Relaxed structures: Pm-3m BaSnO3(100) on F-43m CdSe(110)

3 cells of BaSnO3(100) on 2 of CdSe(110), with [010] along [1-10]; the film is strained by +4.8% and −1.2% in the plane and −0.8% along its normal. The learned potential PET-MAD placed the film on the substrate, for up to three pairs of terminations. DFT then relaxed up to 6 Å on each side of the interface, with the rest of the substrate held and the rest of the film rigid, and the same atoms of each slab alone.

The strained slab of Pm-3m BaSnO3(100) alone (15 Ba, 45 O and 15 Sn atoms), relaxed in r2SCAN+rVV10:
75
Lattice="4.3211 0 0 0 12.2218 0 0 0 32" pbc="T T F"
O 2.161 3.021 6.807
O 2.161 7.095 6.807
O 2.162 11.169 6.807
O 0 0.984 6.934
Sn 2.159 0.984 6.878
O 0 5.058 6.934
Sn 2.16 5.058 6.878
O 0 9.132 6.934
Sn 2.159 9.132 6.878
Ba 4.319 3.021 8.835
Ba 4.32 7.094 8.836
Ba 4.319 11.168 8.836
O 2.161 0.985 8.88
O 2.161 5.058 8.88
O 2.161 9.132 8.88
O 0 0.984 10.925
Sn 2.16 0.984 10.925
O 2.162 3.021 10.91
O 0 5.058 10.925
Sn 2.16 5.058 10.925
O 2.162 7.095 10.91
O 0 9.132 10.925
Sn 2.16 9.132 10.925
O 2.162 11.169 10.91
O 2.16 0.985 12.959
Ba 0 3.022 12.959
O 2.16 5.059 12.959
Ba 0 7.096 12.959
O 2.16 9.133 12.959
Ba 0 11.169 12.959
O 0 0.985 15.005
Sn 2.16 0.985 15.005
O 2.16 3.022 15.005
O 0 5.059 15.005
Sn 2.16 5.059 15.005
O 2.16 7.096 15.005
O 0 9.133 15.005
Sn 2.16 9.133 15.005
O 2.16 11.169 15.005
O 2.16 0.985 17.05
Ba 0 3.022 17.05
O 2.16 5.059 17.05
Ba 0 7.096 17.05
O 2.16 9.133 17.05
Ba 0 11.169 17.05
O 0 0.985 19.096
Sn 2.16 0.985 19.096
O 2.16 3.022 19.096
O 0 5.059 19.096
Sn 2.16 5.059 19.096
O 2.16 7.096 19.096
O 0 9.133 19.096
Sn 2.16 9.133 19.096
O 2.16 11.169 19.096
O 2.159 0.985 21.14
Ba 4.318 3.018 21.105
O 2.159 5.059 21.14
Ba 4.318 7.092 21.105
O 2.159 9.133 21.14
Ba 4.318 11.166 21.105
Sn 2.159 0.983 23.193
O 4.319 0.984 23.181
O 2.159 3.021 23.15
Sn 2.159 5.057 23.193
O 4.319 5.058 23.181
O 2.159 7.095 23.15
Sn 2.159 9.13 23.193
O 4.319 9.132 23.181
O 2.159 11.169 23.15
Ba 0.002 3.021 25.061
Ba 0.002 7.095 25.061
Ba 0.002 11.169 25.061
O 2.155 0.984 25.213
O 2.155 5.058 25.213
O 2.155 9.131 25.213

The interface (15 Ba, 22 Cd, 45 O, 22 Se and 15 Sn atoms), relaxed in r2SCAN+rVV10:
119
Lattice="4.3211 0 0 0 12.2218 0 0 0 56" pbc="T T F"
Se 2.166 1.693 6.535
Se 2.166 7.804 6.535
Cd 0.005 0.479 7.267
Cd 0.005 6.59 7.267
Cd 2.165 3.071 8.759
Cd 2.165 9.182 8.759
Se 0.004 4.598 8.929
Se 0.004 10.708 8.929
Se 2.165 1.574 10.997
Se 2.165 7.685 10.997
Cd 0.005 0.041 11.086
Cd 0.005 6.152 11.086
Cd 2.161 3.056 13.191
Se 0 4.583 13.191
Cd 2.161 9.166 13.191
Se 0 10.694 13.191
Cd 0 0 15.352
Se 2.161 1.528 15.352
Cd 0 6.111 15.352
Se 2.161 7.639 15.352
Cd 2.161 3.056 17.512
Se 0 4.583 17.512
Cd 2.161 9.166 17.512
Se 0 10.694 17.512
Cd 0 0 19.673
Se 2.161 1.528 19.673
Cd 0 6.111 19.673
Se 2.161 7.639 19.673
Cd 2.161 3.056 21.834
Se 0 4.583 21.834
Cd 2.161 9.166 21.834
Se 0 10.694 21.834
Cd 0.003 0.047 23.932
Se 2.163 7.552 23.903
Se 2.163 1.575 24.021
Cd 0.003 6.024 24.098
Cd 2.165 9.101 26.017
Se 0.005 10.644 26.036
Cd 2.166 3.205 26.128
Se 0.006 4.672 26.383
Cd 0.007 0.446 27.628
Se 2.169 7.612 28.119
Se 2.168 1.65 28.313
Cd 0.008 6.285 28.708
O 0.009 5.896 30.872
O 0.009 1.897 31.099
Ba 2.17 3.844 31.112
O 0.009 10.172 31.1
Ba 2.17 8.206 31.221
Ba 2.171 12.137 31.215
Sn 0.009 6.005 32.991
O 2.17 6.013 32.975
O 0.01 8.027 33.009
Sn 0.009 1.943 33.093
O 2.17 1.959 33.119
O 0.01 3.999 33.052
Sn 0.01 10.11 33.099
O 2.17 10.101 33.151
O 0.009 12.136 33.232
O 0.009 2.003 35.13
Ba 2.17 3.997 35.127
O 0.009 6.029 35.085
Ba 2.17 8.036 35.14
O 0.01 10.019 35.129
Ba 2.17 12.137 35.155
Sn 0.009 1.945 37.155
O 2.17 1.945 37.155
O 0.009 3.982 37.155
Sn 0.009 6.019 37.155
O 2.17 6.019 37.155
O 0.009 8.056 37.155
Sn 0.009 10.093 37.155
O 2.17 10.093 37.155
O 0.009 12.13 37.155
O 0.009 1.945 39.2
Ba 2.17 3.982 39.2
O 0.009 6.019 39.2
Ba 2.17 8.056 39.2
O 0.009 10.093 39.2
Ba 2.17 12.13 39.2
Sn 0.009 1.945 41.246
O 2.17 1.945 41.246
O 0.009 3.982 41.246
Sn 0.009 6.019 41.246
O 2.17 6.019 41.246
O 0.009 8.056 41.246
Sn 0.009 10.093 41.246
O 2.17 10.093 41.246
O 0.009 12.13 41.246
O 0.009 1.945 43.292
Ba 2.17 3.982 43.292
O 0.009 6.019 43.292
Ba 2.17 8.056 43.292
O 0.009 10.093 43.292
Ba 2.17 12.13 43.292
Sn 0.009 1.944 45.328
O 2.171 1.945 45.324
O 0.016 3.981 45.339
Sn 0.009 6.018 45.328
O 2.171 6.019 45.324
O 0.016 8.055 45.339
Sn 0.009 10.092 45.328
O 2.171 10.093 45.324
O 0.016 12.129 45.339
O 0.01 1.945 47.37
Ba 2.167 3.978 47.425
O 0.01 6.019 47.37
Ba 2.167 8.052 47.425
O 0.01 10.093 47.37
Ba 2.167 12.126 47.425
O 2.169 1.943 49.314
O 2.169 6.017 49.314
O 2.169 10.091 49.314
Sn 0.005 1.945 49.377
Sn 0.005 6.019 49.377
Sn 0.005 10.093 49.377
O 0.015 3.982 49.463
O 0.015 8.056 49.463
O 0.015 12.13 49.463

The strained slab of Pm-3m BaSnO3(100) alone (15 Ba, 45 O and 15 Sn atoms), relaxed in r2SCAN+rVV10:
75
Lattice="4.3211 0 0 0 12.2218 0 0 0 32" pbc="T T F"
O 0.011 1.95 6.79
O 0.011 6.024 6.79
O 0.011 10.097 6.79
Ba 2.171 3.986 6.949
Ba 2.171 8.06 6.949
Ba 2.171 12.134 6.949
Sn 0.011 1.95 8.806
O 2.172 1.949 8.827
Sn 0.011 6.023 8.806
O 2.172 6.023 8.827
Sn 0.011 10.097 8.806
O 2.172 10.097 8.827
O 0.012 3.987 8.856
O 0.012 8.06 8.856
O 0.012 12.134 8.856
O 0.011 1.95 10.866
Ba 2.171 3.986 10.893
O 0.011 6.024 10.866
Ba 2.171 8.06 10.893
O 0.011 10.098 10.866
Ba 2.171 12.134 10.893
Sn 0.011 1.95 12.905
O 2.172 1.95 12.905
O 0.011 3.987 12.905
Sn 0.011 6.024 12.905
O 2.172 6.024 12.905
O 0.011 8.061 12.905
Sn 0.011 10.098 12.905
O 2.172 10.098 12.905
O 0.011 12.135 12.905
O 0.011 1.95 14.951
Ba 2.172 3.987 14.951
O 0.011 6.024 14.951
Ba 2.172 8.061 14.951
O 0.011 10.098 14.951
Ba 2.172 12.135 14.951
Sn 0.011 1.95 16.996
O 2.172 1.95 16.996
O 0.011 3.987 16.996
Sn 0.011 6.024 16.996
O 2.172 6.024 16.996
O 0.011 8.061 16.996
Sn 0.011 10.098 16.996
O 2.172 10.098 16.996
O 0.011 12.135 16.996
O 0.011 1.95 19.042
Ba 2.172 3.987 19.042
O 0.011 6.024 19.042
Ba 2.172 8.061 19.042
O 0.011 10.098 19.042
Ba 2.172 12.135 19.042
Sn 0.011 1.949 21.078
O 2.173 1.95 21.074
O 0.018 3.986 21.089
Sn 0.011 6.023 21.078
O 2.173 6.024 21.074
O 0.018 8.06 21.089
Sn 0.011 10.097 21.078
O 2.173 10.098 21.074
O 0.018 12.134 21.089
O 0.012 1.95 23.12
O 0.012 6.024 23.12
O 0.012 10.098 23.12
Ba 2.169 3.984 23.175
Ba 2.169 8.058 23.175
Ba 2.169 12.132 23.175
O 2.171 1.948 25.064
Sn 0.007 1.95 25.127
Sn 0.007 6.024 25.127
O 2.171 6.022 25.064
Sn 0.007 10.098 25.127
O 2.171 10.096 25.064
O 0.017 3.987 25.213
O 0.017 8.061 25.213
O 0.017 12.135 25.213
